Relaxed point defects in Ga2InS3 (C2/c)

Each is one defect in a periodic cell, named by the atoms that it adds and removes. Nearby atoms may have rearranged, and its site needn't be the most stable one. Unless it was free, the lattice is the bulk crystal's, which may come from another functional.

One Ga vacancy (Ga23In12S36, charge -2, atomic moments summing to 0.7 μB), relaxed in r2SCAN+rVV10:
71
Lattice="-5.5132 -9.5466 -0.0031 -5.5132 9.5466 -0.0031 0.0184 0 -15.8311" pbc="T T T"
S -3.772 -2.206 -14.275
S -7.303 -2.051 -14.296
S -9.267 0.978 -14.304
S -5.389 7.325 -14.291
S -5.384 -5.44 -14.245
S -7.276 4.314 -14.243
S -3.77 4.12 -14.021
S -5.275 0.958 -13.945
S -1.873 1.19 -13.941
Ga -3.639 -4.291 -13.265
Ga -9.156 -1.1 -13.283
Ga -5.445 -7.494 -13.088
In -7.315 -4.271 -13.063
Ga -5.505 -1.142 -13.088
In -1.802 -1.127 -13.066
In -7.328 2.057 -13.069
Ga -5.469 5.308 -13.089
In -3.655 2.101 -11.937
In -3.633 -4.304 -10.663
In -9.151 -1.109 -10.657
Ga -5.478 -7.486 -10.62
Ga -5.49 -1.126 -10.616
Ga -5.462 5.286 -10.614
Ga -7.331 -4.272 -10.467
Ga -1.811 -1.097 -10.477
Ga -7.307 2.058 -10.478
S -5.409 1.003 -9.774
S -1.856 1.068 -9.768
S -3.668 4.206 -9.694
S -5.563 -5.424 -9.478
S -3.673 -2.078 -9.46
S -7.191 4.165 -9.472
S -7.215 -2.182 -9.424
S -9.184 1.113 -9.447
S -5.564 7.334 -9.446
S -5.437 -7.315 -6.325
S -7.333 -4.323 -6.323
S -3.815 -4.172 -6.32
S -1.817 -1.129 -6.32
S -9.322 -0.992 -6.323
S -5.432 -0.932 -6.331
S -7.329 2.044 -6.325
S -3.813 2.191 -6.348
S -5.429 5.419 -6.327
Ga -3.692 -2.077 -5.329
Ga -9.2 1.097 -5.328
Ga -3.69 4.268 -5.327
Ga -5.53 -5.274 -5.181
In -7.356 -2.078 -5.161
Ga -5.518 1.105 -5.183
In -1.863 1.112 -5.153
In -7.361 4.286 -5.16
Ga -5.527 7.46 -5.184
Ga -5.531 -5.271 -2.695
In -3.695 -2.07 -2.718
In -9.207 1.11 -2.723
Ga -5.522 1.104 -2.693
In -3.692 4.278 -2.716
Ga -5.534 7.464 -2.7
Ga -7.359 -2.08 -2.554
Ga -7.359 4.277 -2.553
Ga -1.861 1.104 -2.544
S -3.717 -4.319 -1.565
S -7.243 -4.174 -1.553
S -9.233 -1.134 -1.571
S -5.62 5.427 -1.555
S -5.626 -7.307 -1.548
S -1.731 -0.988 -1.543
S -5.622 -0.931 -1.545
S -3.721 2.046 -1.532
S -7.243 2.186 -1.546

One S vacancy (Ga24In12S35, charge -2), loosely relaxed in r2SCAN+rVV10:
71
Lattice="-5.5132 -9.5466 -0.0031 -5.5132 9.5466 -0.0031 0.0184 0 -15.8311" pbc="T T T"
S -3.782 -2.132 -14.291
S -9.322 0.984 -14.296
S -5.392 -5.436 -14.243
S -7.199 -1.969 -14.227
S -1.657 1.092 -14.25
S -3.845 3.922 -14.219
S -7.324 4.217 -14.208
S -5.34 7.194 -14.25
Ga -3.649 -4.232 -13.311
Ga -9.128 -1.104 -13.326
Ga -3.769 1.593 -13.338
In -7.389 -4.3 -13.184
Ga -5.361 -0.417 -13.208
In -7.137 1.776 -13.182
Ga -5.434 -7.476 -13.083
In -1.783 -1.156 -13.14
Ga -5.496 5.133 -13.111
In -3.657 -4.219 -10.71
In -9.178 -1.036 -10.721
Ga -5.492 -0.899 -10.746
In -3.726 2.124 -10.738
Ga -5.503 -7.451 -10.609
Ga -7.367 -4.238 -10.57
Ga -7.44 2.19 -10.564
Ga -5.512 5.279 -10.616
Ga -1.82 -1.059 -10.533
S -7.183 -2.131 -9.602
S -3.722 -1.959 -9.553
S -5.608 -5.362 -9.539
S -1.738 1.019 -9.497
S -3.68 4.379 -9.472
S -5.58 7.351 -9.518
S -9.258 1.141 -9.428
S -5.662 1.057 -9.445
S -7.255 4.278 -9.429
S -5.424 -7.322 -6.32
S -7.312 -4.33 -6.311
S -3.803 -4.188 -6.324
S -1.803 -1.157 -6.311
S -9.306 -1.01 -6.327
S -5.419 -0.965 -6.324
S -7.325 2.036 -6.321
S -3.794 2.179 -6.339
S -5.412 5.403 -6.318
Ga -3.677 -2.104 -5.314
Ga -9.191 1.081 -5.328
Ga -3.669 4.259 -5.319
Ga -5.511 -5.284 -5.171
Ga -5.511 1.084 -5.201
In -1.843 1.089 -5.155
In -7.352 4.276 -5.154
Ga -5.507 7.443 -5.177
In -7.348 -2.09 -5.139
Ga -5.513 -5.287 -2.691
In -3.679 -2.096 -2.704
In -9.195 1.082 -2.721
Ga -5.514 1.079 -2.716
In -3.679 4.259 -2.709
Ga -5.511 7.437 -2.694
Ga -1.833 1.073 -2.55
Ga -7.351 -2.1 -2.529
Ga -7.355 4.254 -2.547
S -5.608 -7.325 -1.556
S -3.707 2.01 -1.553
S -5.611 5.399 -1.552
S -3.705 -4.34 -1.548
S -7.23 -4.198 -1.539
S -9.223 -1.155 -1.549
S -1.71 -1.016 -1.545
S -5.607 -0.943 -1.545
S -7.225 2.158 -1.55

One S vacancy (Ga24In12S35, charge +1, atomic moments summing to 0.5 μB), relaxed in r2SCAN+rVV10:
71
Lattice="-5.5132 -9.5466 -0.0031 -5.5132 9.5466 -0.0031 0.0184 0 -15.8311" pbc="T T T"
S -5.399 -5.403 -14.314
S -7.278 -1.977 -14.256
S -3.799 4.147 -14.258
S -5.403 7.314 -14.312
S -3.821 -2.104 -14.238
S -9.231 1.013 -14.242
S -1.83 1.162 -14.242
S -7.284 4.264 -14.211
Ga -3.667 -4.279 -13.284
Ga -9.197 -1.085 -13.279
In -7.05 1.911 -13.159
Ga -3.649 2.125 -13.177
Ga -5.466 -7.422 -13.146
In -7.31 -4.273 -13.127
In -1.795 -1.095 -13.1
Ga -5.503 5.299 -13.13
Ga -5.535 -1.115 -13.002
Ga -5.494 -7.432 -10.668
In -3.672 -4.281 -10.684
In -9.191 -1.127 -10.681
Ga -5.493 5.297 -10.654
Ga -7.317 -4.272 -10.516
Ga -5.49 -1.086 -10.501
Ga -1.791 -1.105 -10.496
Ga -7.295 2.062 -10.474
In -3.665 2.051 -10.544
S -9.196 1.141 -9.554
S -5.588 -5.413 -9.498
S -7.234 -2.198 -9.472
S -3.658 -2.056 -9.478
S -1.661 0.988 -9.49
S -7.209 4.166 -9.545
S -3.686 4.334 -9.522
S -5.585 7.303 -9.463
S -5.589 0.948 -9.398
S -3.802 -4.183 -6.358
S -9.319 -0.996 -6.362
S -7.332 2.042 -6.35
S -3.805 2.181 -6.364
S -5.429 -7.321 -6.349
S -7.325 -4.328 -6.345
S -1.814 -1.138 -6.349
S -5.43 -0.955 -6.346
S -5.434 5.409 -6.341
Ga -3.679 -2.097 -5.352
Ga -9.198 1.088 -5.35
Ga -3.684 4.266 -5.354
Ga -5.515 -5.279 -5.208
In -7.365 -2.085 -5.176
Ga -5.523 1.092 -5.216
In -1.849 1.098 -5.172
In -7.365 4.277 -5.167
Ga -5.523 7.459 -5.21
In -3.686 -2.086 -2.75
In -3.688 4.272 -2.751
Ga -5.517 -5.278 -2.719
In -9.201 1.094 -2.748
Ga -5.528 1.092 -2.735
Ga -5.523 7.455 -2.725
Ga -7.359 -2.086 -2.574
Ga -1.849 1.084 -2.572
Ga -7.364 4.264 -2.565
S -5.618 -7.317 -1.578
S -3.713 -4.322 -1.572
S -7.239 -4.183 -1.581
S -9.229 -1.144 -1.581
S -1.726 -1.006 -1.569
S -5.614 -0.937 -1.579
S -3.722 2.029 -1.578
S -7.235 2.168 -1.562
S -5.616 5.414 -1.585

One S vacancy (Ga24In12S35, charge -1, atomic moments summing to 0.6 μB), relaxed in r2SCAN+rVV10:
71
Lattice="-5.5132 -9.5466 -0.0031 -5.5132 9.5466 -0.0031 0.0184 0 -15.8311" pbc="T T T"
S -5.415 -5.412 -14.279
S -3.774 -2.109 -14.274
S -9.307 1.013 -14.272
S -5.335 7.23 -14.287
S -7.192 -1.917 -14.219
S -1.764 1.105 -14.249
S -3.849 3.961 -14.215
S -7.328 4.26 -14.224
Ga -3.677 -4.238 -13.302
Ga -9.145 -1.081 -13.315
Ga -3.852 1.696 -13.305
In -7.376 -4.274 -13.176
Ga -5.352 -0.61 -13.175
In -7.129 1.872 -13.176
Ga -5.495 -7.455 -13.125
In -1.751 -1.141 -13.13
Ga -5.5 5.189 -13.128
Ga -5.509 -7.442 -10.65
In -3.669 -4.243 -10.707
In -9.178 -1.073 -10.715
Ga -5.482 -0.969 -10.687
In -3.7 2.073 -10.699
Ga -7.356 -4.25 -10.565
Ga -5.502 5.285 -10.645
Ga -1.798 -1.085 -10.523
Ga -7.336 2.117 -10.53
S -7.193 -2.156 -9.572
S -5.609 -5.38 -9.539
S -3.694 -1.999 -9.537
S -1.704 1.001 -9.503
S -9.221 1.155 -9.511
S -7.238 4.222 -9.499
S -3.686 4.341 -9.517
S -5.571 7.327 -9.5
S -5.619 1.001 -9.41
S -5.427 -7.322 -6.321
S -7.317 -4.329 -6.311
S -3.801 -4.187 -6.326
S -1.805 -1.151 -6.314
S -9.31 -1.004 -6.328
S -5.421 -0.964 -6.321
S -7.327 2.039 -6.32
S -3.794 2.179 -6.335
S -5.422 5.405 -6.311
Ga -3.676 -2.102 -5.318
Ga -9.194 1.085 -5.325
Ga -3.674 4.261 -5.318
Ga -5.512 -5.282 -5.173
Ga -5.514 1.085 -5.198
Ga -5.511 7.45 -5.176
In -7.352 -2.087 -5.141
In -1.843 1.09 -5.149
In -7.358 4.275 -5.145
Ga -5.516 -5.283 -2.691
In -3.679 -2.093 -2.713
In -9.194 1.087 -2.722
Ga -5.517 1.084 -2.716
In -3.68 4.265 -2.713
Ga -5.511 7.444 -2.694
Ga -7.356 -2.095 -2.536
Ga -1.836 1.079 -2.547
Ga -7.355 4.26 -2.542
S -5.608 -7.321 -1.554
S -5.608 -0.941 -1.553
S -3.711 2.019 -1.555
S -5.609 5.405 -1.553
S -3.708 -4.334 -1.549
S -7.233 -4.191 -1.541
S -9.223 -1.148 -1.549
S -1.714 -1.012 -1.547
S -7.226 2.163 -1.546

One interstitial In atom (Ga24In13S36, charge +1), relaxed in r2SCAN+rVV10:
73
Lattice="-5.5132 -9.5466 -0.0031 -5.5132 9.5466 -0.0031 0.0184 0 -15.8311" pbc="T T T"
In -3.627 6.297 -15.83
S -5.41 -5.395 -14.194
S -3.784 -2.157 -14.202
S -9.291 1.005 -14.193
S -5.396 0.951 -14.185
S -1.798 1.153 -14.203
S -7.288 4.346 -14.208
S -7.294 -2.008 -14.063
S -3.775 4.157 -14.027
S -5.459 7.365 -14.002
Ga -3.647 -4.251 -13.208
Ga -5.504 -7.445 -13.057
Ga -9.171 -1.017 -13.071
Ga -3.655 2.006 -13.116
Ga -5.438 -1.042 -12.985
In -7.327 2.106 -13.025
In -7.267 -4.285 -12.903
In -1.923 -1.014 -12.93
Ga -5.554 5.258 -12.942
Ga -5.495 -7.45 -10.569
In -3.646 -4.266 -10.604
In -9.155 -1.075 -10.501
Ga -5.47 -1.08 -10.514
In -3.642 2.047 -10.53
Ga -5.512 5.265 -10.493
Ga -7.328 2.107 -10.424
Ga -7.314 -4.265 -10.332
Ga -1.833 -1.065 -10.348
S -5.554 -5.418 -9.416
S -7.192 -2.17 -9.371
S -3.685 -2.051 -9.381
S -5.605 0.96 -9.398
S -1.666 1.014 -9.36
S -9.198 1.181 -9.417
S -7.232 4.178 -9.391
S -3.686 4.31 -9.407
S -5.589 7.323 -9.406
S -5.44 -7.337 -6.459
S -3.792 -4.179 -6.463
S -9.313 -0.994 -6.473
S -3.789 2.141 -6.456
S -7.294 -4.341 -6.443
S -1.826 -1.137 -6.42
S -5.386 -0.948 -6.425
S -7.292 2.015 -6.444
S -5.434 5.403 -6.437
Ga -9.188 1.1 -5.491
Ga -3.669 4.241 -5.524
Ga -3.672 -2.115 -5.412
Ga -5.478 -5.305 -5.33
In -7.342 -2.078 -5.35
Ga -5.5 1.081 -5.271
In -7.37 4.254 -5.298
Ga -5.52 7.462 -5.347
In -1.835 1.092 -5.234
In -3.669 4.185 -2.955
Ga -5.428 -5.334 -2.862
In -9.185 1.184 -2.907
Ga -5.548 7.479 -2.895
Ga -7.302 -2.07 -2.777
In -3.668 -2.108 -2.811
Ga -5.504 1.084 -2.781
Ga -7.414 4.213 -2.708
Ga -1.828 1.081 -2.631
S -7.198 -4.214 -1.825
S -9.206 -1.104 -1.8
S -5.616 5.384 -1.81
S -5.614 -0.968 -1.657
S -5.591 -7.319 -1.646
S -3.698 -4.35 -1.636
S -1.696 -1.023 -1.641
S -3.696 2.041 -1.629
S -7.233 2.168 -1.642

One interstitial In atom (Ga24In13S36, charge +3), relaxed in r2SCAN+rVV10:
73
Lattice="-5.5132 -9.5466 -0.0031 -5.5132 9.5466 -0.0031 0.0184 0 -15.8311" pbc="T T T"
S -5.388 0.914 -14.251
S -9.273 1.028 -14.307
S -1.774 1.155 -14.287
S -3.742 4.188 -14.264
S -5.38 7.295 -14.306
S -7.311 4.342 -14.243
S -5.399 -5.294 -14.147
S -3.795 -2.203 -14.108
S -7.225 -2.095 -14.109
Ga -9.228 -1.048 -13.289
Ga -3.649 2.087 -13.255
Ga -5.489 -7.494 -13.127
Ga -3.564 -4.314 -13.061
In -1.696 -1.046 -13.066
In -7.308 2.089 -13.071
Ga -5.472 5.263 -13.107
In -7.423 -4.347 -12.866
Ga -5.474 -1.001 -12.94
In -9.151 -1.092 -10.662
Ga -5.477 -7.429 -10.617
In -3.657 2.095 -10.645
Ga -5.48 5.265 -10.612
In -3.62 -4.289 -10.485
Ga -5.485 -1.058 -10.484
Ga -7.306 2.101 -10.464
Ga -1.804 -1.086 -10.443
Ga -7.348 -4.279 -10.297
S -1.677 1.012 -9.5
S -9.193 1.145 -9.515
S -5.561 7.319 -9.501
S -5.572 -5.433 -9.413
S -7.232 -2.153 -9.413
S -3.656 -2.018 -9.427
S -5.57 0.99 -9.424
S -7.159 4.165 -9.422
S -3.72 4.302 -9.413
S -5.434 -7.355 -6.419
S -7.35 -4.346 -6.413
S -3.774 -4.208 -6.428
S -1.771 -1.12 -6.424
S -9.359 -0.982 -6.426
S -5.433 -0.933 -6.431
S -7.322 2.033 -6.326
S -3.81 2.17 -6.339
S -5.443 5.414 -6.34
Ga -3.658 -2.083 -5.54
Ga -5.519 -5.306 -5.36
In -7.386 -2.073 -5.356
Ga -9.212 1.081 -5.381
Ga -3.69 4.267 -5.395
Ga -5.52 1.062 -5.225
In -1.832 1.086 -5.193
In -7.367 4.275 -5.185
Ga -5.523 7.466 -5.227
In -3.585 -2.017 -2.971
Ga -5.525 -5.365 -2.904
Ga -7.436 -2.045 -2.778
In -9.212 1.092 -2.774
In -3.797 4.226 -2.773
Ga -5.52 1.133 -2.715
Ga -5.529 7.464 -2.733
Ga -1.84 1.088 -2.585
Ga -7.288 4.228 -2.558
S -3.779 -4.271 -1.73
S -7.208 -4.161 -1.74
S -5.605 -1.067 -1.688
S -5.618 -7.279 -1.591
S -9.205 -1.158 -1.599
S -1.747 -1.01 -1.572
S -3.715 2.024 -1.556
S -7.249 2.154 -1.536
S -5.626 5.432 -1.535
In -5.515 -3.19 -0.004

One interstitial In atom (Ga24In13S36, charge -1), loosely relaxed in r2SCAN+rVV10:
73
Lattice="-5.5132 -9.5466 -0.0031 -5.5132 9.5466 -0.0031 0.0184 0 -15.8311" pbc="T T T"
In -3.807 6.524 -15.754
S -3.847 -2.223 -14.291
S -1.783 1.251 -14.292
S -5.397 -5.402 -14.18
S -9.3 0.994 -14.155
S -5.421 0.973 -14.226
S -7.266 4.352 -14.17
S -7.37 -1.997 -14.07
S -3.793 4.326 -14.122
S -5.614 7.469 -13.925
Ga -3.648 -4.232 -13.221
Ga -3.665 2.117 -13.227
Ga -5.537 -7.454 -13.059
Ga -9.261 -1.036 -13.03
Ga -5.376 -1.008 -12.998
In -7.323 2.098 -13.027
In -7.27 -4.256 -12.928
Ga -5.559 5.365 -12.922
In -2.412 -0.705 -12.707
In -3.558 1.818 -10.688
Ga -5.489 -7.493 -10.568
In -3.592 -4.262 -10.619
Ga -5.385 -1.115 -10.555
In -9.102 -1.159 -10.463
Ga -5.4 5.223 -10.461
Ga -7.284 2.072 -10.436
Ga -7.289 -4.315 -10.344
Ga -1.573 -1.2 -10.329
S -5.498 -5.442 -9.442
S -3.605 -2.074 -9.389
S -5.552 0.927 -9.434
S -9.161 1.141 -9.438
S -7.184 4.148 -9.413
S -3.606 4.174 -9.445
S -7.113 -2.236 -9.35
S -1.61 0.963 -9.332
S -5.404 7.19 -9.198
S -5.47 -7.278 -6.468
S -7.277 2.043 -6.493
S -7.325 -4.298 -6.434
S -3.819 -4.139 -6.448
S -1.829 -1.106 -6.406
S -9.32 -0.944 -6.44
S -5.4 -0.913 -6.394
S -3.799 2.19 -6.419
S -5.461 5.417 -6.385
Ga -9.189 1.196 -5.512
Ga -3.68 4.287 -5.466
Ga -3.675 -2.08 -5.399
Ga -5.507 -5.259 -5.294
In -7.36 -2.047 -5.312
Ga -5.519 1.125 -5.259
In -7.429 4.242 -5.278
Ga -5.523 7.491 -5.326
In -1.838 1.129 -5.23
In -9.174 1.292 -2.954
In -3.664 4.27 -2.891
Ga -5.546 7.527 -2.875
Ga -5.47 -5.268 -2.827
In -3.68 -2.065 -2.796
Ga -5.529 1.133 -2.776
Ga -7.332 -2.037 -2.73
Ga -7.432 4.249 -2.708
Ga -1.827 1.13 -2.627
S -9.221 -1.012 -1.808
S -5.637 5.438 -1.785
S -7.225 -4.148 -1.721
S -5.626 -0.915 -1.652
S -5.593 -7.273 -1.645
S -3.708 -4.297 -1.626
S -1.708 -0.972 -1.639
S -3.708 2.081 -1.639
S -7.244 2.217 -1.627

One interstitial In atom (Ga24In13S36, charge -3), relaxed in r2SCAN+rVV10:
73
Lattice="-5.5132 -9.5466 -0.0031 -5.5132 9.5466 -0.0031 0.0184 0 -15.8311" pbc="T T T"
In -10.581 -0.206 -15.768
S -9.138 1.961 -14.651
S -3.739 -2.059 -14.176
S -7.352 -1.778 -14.191
S -7.255 4.463 -14.159
S -5.581 -5.099 -14.097
S -5.305 1.055 -14.128
S -1.696 1.209 -14.148
S -3.743 4.288 -14.097
S -5.348 7.25 -13.954
Ga -5.329 -7.255 -13.16
Ga -3.662 -4.177 -13.236
Ga -3.552 2.2 -13.151
Ga -9.266 -0.605 -13.109
In -1.763 -1.05 -12.963
Ga -5.501 -1.017 -13.048
In -7.315 2.186 -13.041
In -7.48 -3.902 -12.874
Ga -5.507 5.24 -12.88
Ga -5.323 -7.514 -10.68
In -3.575 -4.275 -10.631
In -9.028 -1.448 -10.606
In -3.548 2.108 -10.569
Ga -5.467 -1.127 -10.55
Ga -1.726 -1.105 -10.385
Ga -7.321 2.033 -10.442
Ga -5.46 5.219 -10.432
Ga -7.228 -4.245 -10.318
S -5.465 -5.48 -9.472
S -9.133 1.017 -9.488
S -5.511 0.962 -9.48
S -1.563 1.012 -9.467
S -3.616 -2.036 -9.443
S -7.217 4.101 -9.382
S -3.6 4.306 -9.338
S -5.611 7.25 -9.305
S -6.975 -2.255 -9.183
S -9.252 -1.013 -6.489
S -5.472 -0.888 -6.538
S -5.46 -7.367 -6.403
S -7.336 -4.363 -6.367
S -3.794 -4.259 -6.428
S -1.857 -1.18 -6.434
S -7.298 2.092 -6.377
S -3.802 2.157 -6.362
S -5.435 5.345 -6.414
Ga -3.803 -2.108 -5.492
Ga -9.154 1.076 -5.506
Ga -3.708 4.251 -5.371
Ga -5.512 -5.315 -5.275
In -7.293 -2.08 -5.252
Ga -5.545 1.058 -5.252
Ga -5.465 7.444 -5.293
In -1.86 1.006 -5.233
In -7.354 4.39 -5.071
Ga -6.401 6.915 -3.124
In -3.593 -2.405 -2.946
In -9.164 0.937 -2.937
Ga -5.528 -5.35 -2.805
Ga -5.486 0.933 -2.761
In -3.743 4.289 -2.774
Ga -7.207 -2.144 -2.651
Ga -1.897 0.977 -2.647
Ga -7.383 4.027 -2.496
S -9.21 -1.338 -1.959
S -5.61 -7.438 -1.744
S -7.222 -4.251 -1.659
S -3.722 2.006 -1.653
S -3.772 -4.528 -1.561
S -5.452 -1.093 -1.627
S -1.757 -1.017 -1.561
S -7.251 1.896 -1.577
S -5.682 5.284 -1.55

One interstitial In atom (Ga24In13S36, charge +2, atomic moments summing to 0.7 μB), relaxed in r2SCAN+rVV10:
73
Lattice="-5.5132 -9.5466 -0.0031 -5.5132 9.5466 -0.0031 0.0184 0 -15.8311" pbc="T T T"
S -5.409 -5.401 -14.214
S -3.785 -2.177 -14.249
S -9.285 0.993 -14.215
S -5.403 0.954 -14.232
S -1.785 1.153 -14.238
S -7.274 4.348 -14.222
S -7.345 -2.052 -14.108
S -3.76 4.218 -14.072
S -5.405 7.341 -14.045
Ga -3.645 -4.265 -13.221
Ga -3.648 2.018 -13.189
Ga -5.49 -7.448 -13.071
Ga -5.438 -1.054 -13.055
Ga -9.162 -1.006 -13.061
In -1.922 -1.029 -12.993
In -7.327 2.103 -13.04
In -7.237 -4.301 -12.88
Ga -5.556 5.253 -12.939
Ga -5.489 -7.449 -10.583
In -3.647 -4.279 -10.613
Ga -5.484 -1.086 -10.561
In -3.643 2.08 -10.581
In -9.156 -1.075 -10.487
Ga -5.516 5.267 -10.485
Ga -1.825 -1.075 -10.389
Ga -7.333 2.11 -10.436
Ga -7.304 -4.269 -10.311
S -5.589 0.958 -9.452
S -5.546 -5.427 -9.409
S -7.182 -2.165 -9.379
S -3.689 -2.045 -9.435
S -1.683 1.011 -9.415
S -9.199 1.183 -9.421
S -7.234 4.175 -9.393
S -3.688 4.312 -9.411
S -5.598 7.327 -9.41
S -9.312 -0.989 -6.466
S -3.79 2.141 -6.464
S -5.433 -7.328 -6.404
S -7.288 -4.342 -6.438
S -3.796 -4.184 -6.411
S -1.827 -1.132 -6.42
S -5.383 -0.94 -6.417
S -7.305 2.028 -6.391
S -5.442 5.406 -6.428
Ga -9.191 1.084 -5.451
Ga -3.669 4.24 -5.543
In -7.338 -2.077 -5.357
Ga -3.669 -2.103 -5.401
Ga -5.522 7.469 -5.351
Ga -5.497 -5.291 -5.28
Ga -5.491 1.086 -5.259
In -7.359 4.271 -5.25
In -1.848 1.091 -5.227
In -3.663 4.156 -2.977
Ga -5.559 7.483 -2.896
Ga -5.441 -5.323 -2.79
Ga -7.294 -2.065 -2.78
In -3.67 -2.099 -2.797
Ga -5.503 1.084 -2.769
In -9.189 1.171 -2.845
Ga -1.835 1.082 -2.62
Ga -7.417 4.217 -2.642
S -7.264 -4.184 -1.761
S -9.205 -1.162 -1.754
S -5.566 5.398 -1.779
S -5.602 -7.321 -1.607
S -3.702 -4.332 -1.588
S -5.622 -0.968 -1.64
S -1.69 -1.023 -1.625
S -3.698 2.045 -1.611
S -7.229 2.165 -1.605
In -3.677 6.3 -0.004

One interstitial Ga atom (Ga25In12S36, charge +1), relaxed in r2SCAN+rVV10:
73
Lattice="-5.5132 -9.5466 -0.0031 -5.5132 9.5466 -0.0031 0.0184 0 -15.8311" pbc="T T T"
Ga -3.639 6.32 -15.831
S -5.404 -5.399 -14.228
S -3.779 -2.161 -14.243
S -7.311 -2.025 -14.16
S -9.287 1.011 -14.233
S -5.397 0.955 -14.224
S -1.788 1.152 -14.241
S -7.289 4.34 -14.239
S -3.768 4.183 -14.145
S -5.43 7.352 -14.109
Ga -3.647 -4.254 -13.241
Ga -3.648 2.036 -13.188
Ga -5.496 -7.445 -13.086
Ga -5.454 -1.055 -13.05
Ga -9.165 -1.028 -13.142
In -7.326 2.103 -13.052
In -7.281 -4.284 -12.967
In -1.891 -1.034 -12.996
Ga -5.53 5.262 -13.013
Ga -5.494 -7.451 -10.603
In -3.645 -4.271 -10.639
In -9.156 -1.081 -10.563
Ga -5.482 -1.084 -10.571
In -3.642 2.069 -10.595
Ga -5.503 5.272 -10.551
Ga -7.33 2.11 -10.453
Ga -7.319 -4.264 -10.388
Ga -1.823 -1.075 -10.407
S -5.561 -5.415 -9.455
S -5.593 0.961 -9.454
S -9.2 1.169 -9.453
S -7.196 -2.171 -9.415
S -3.686 -2.044 -9.44
S -1.678 1.009 -9.419
S -7.221 4.186 -9.43
S -3.687 4.318 -9.445
S -5.584 7.324 -9.443
S -5.434 -7.332 -6.401
S -7.301 -4.337 -6.404
S -3.794 -4.192 -6.406
S -1.815 -1.142 -6.386
S -9.312 -1.001 -6.429
S -5.399 -0.954 -6.381
S -7.304 2.024 -6.389
S -3.791 2.149 -6.415
S -5.431 5.403 -6.401
Ga -3.671 4.247 -5.467
Ga -3.669 -2.115 -5.383
Ga -9.19 1.087 -5.431
Ga -5.498 -5.297 -5.268
In -7.349 -2.085 -5.282
Ga -5.515 7.456 -5.292
Ga -5.502 1.083 -5.237
In -1.839 1.088 -5.2
In -7.358 4.265 -5.234
In -3.67 4.198 -2.891
Ga -5.463 -5.319 -2.793
In -3.671 -2.103 -2.783
Ga -5.505 1.081 -2.756
In -9.189 1.155 -2.839
Ga -5.539 7.469 -2.828
Ga -7.312 -2.077 -2.7
Ga -1.83 1.078 -2.598
Ga -7.395 4.227 -2.642
S -7.228 -4.204 -1.711
S -9.21 -1.131 -1.696
S -5.594 5.392 -1.708
S -5.597 -7.321 -1.604
S -3.703 -4.342 -1.6
S -5.608 -0.962 -1.618
S -1.703 -1.022 -1.603
S -3.699 2.032 -1.601
S -7.231 2.165 -1.605

One interstitial Ga atom (Ga25In12S36, charge +3), relaxed in r2SCAN+rVV10:
73
Lattice="-5.5132 -9.5466 -0.0031 -5.5132 9.5466 -0.0031 0.0184 0 -15.8311" pbc="T T T"
Ga -5.506 -3.22 -15.831
S -5.418 -5.27 -14.251
S -5.393 0.914 -14.28
S -9.269 1.027 -14.346
S -1.785 1.155 -14.313
S -3.754 4.187 -14.297
S -7.317 4.34 -14.276
S -5.385 7.288 -14.338
S -3.845 -2.23 -14.229
S -7.206 -2.124 -14.212
Ga -9.208 -1.064 -13.354
Ga -3.66 2.093 -13.283
Ga -5.49 -7.484 -13.186
Ga -3.598 -4.308 -13.139
In -1.739 -1.071 -13.142
In -7.31 2.09 -13.105
Ga -5.48 5.258 -13.136
Ga -5.485 -1.031 -13.012
In -7.414 -4.341 -12.93
Ga -5.481 -7.418 -10.667
In -9.135 -1.103 -10.719
In -3.671 2.1 -10.677
In -3.631 -4.287 -10.552
Ga -5.48 5.259 -10.643
Ga -5.485 -1.071 -10.542
Ga -1.818 -1.094 -10.503
Ga -7.311 2.1 -10.5
Ga -7.349 -4.282 -10.351
S -1.68 1.005 -9.565
S -9.205 1.136 -9.57
S -5.563 7.327 -9.56
S -5.573 -5.431 -9.453
S -7.228 -2.16 -9.454
S -3.659 -2.024 -9.468
S -5.578 0.976 -9.466
S -7.175 4.169 -9.464
S -3.717 4.306 -9.44
S -5.426 -7.341 -6.379
S -7.34 -4.335 -6.378
S -3.772 -4.198 -6.386
S -1.77 -1.124 -6.392
S -9.337 -0.986 -6.386
S -5.43 -0.935 -6.392
S -7.312 2.043 -6.271
S -3.809 2.18 -6.271
S -5.437 5.405 -6.279
Ga -3.655 -2.077 -5.482
Ga -5.515 -5.292 -5.307
In -7.371 -2.075 -5.287
Ga -9.207 1.081 -5.347
Ga -3.665 4.281 -5.339
Ga -5.518 1.051 -5.172
In -1.818 1.082 -5.161
Ga -5.515 7.473 -5.197
In -7.38 4.285 -5.125
In -3.599 -2.017 -2.902
Ga -5.52 -5.343 -2.837
Ga -7.405 -2.042 -2.699
In -9.211 1.095 -2.742
Ga -5.52 1.105 -2.653
In -3.76 4.246 -2.702
Ga -5.523 7.473 -2.705
Ga -1.828 1.089 -2.557
Ga -7.312 4.245 -2.489
S -5.612 -7.278 -1.556
S -3.807 -4.244 -1.631
S -7.161 -4.134 -1.624
S -9.204 -1.151 -1.565
S -5.59 -1.089 -1.583
S -1.736 -1.004 -1.54
S -3.706 2.022 -1.531
S -7.251 2.154 -1.5
S -5.621 5.441 -1.505
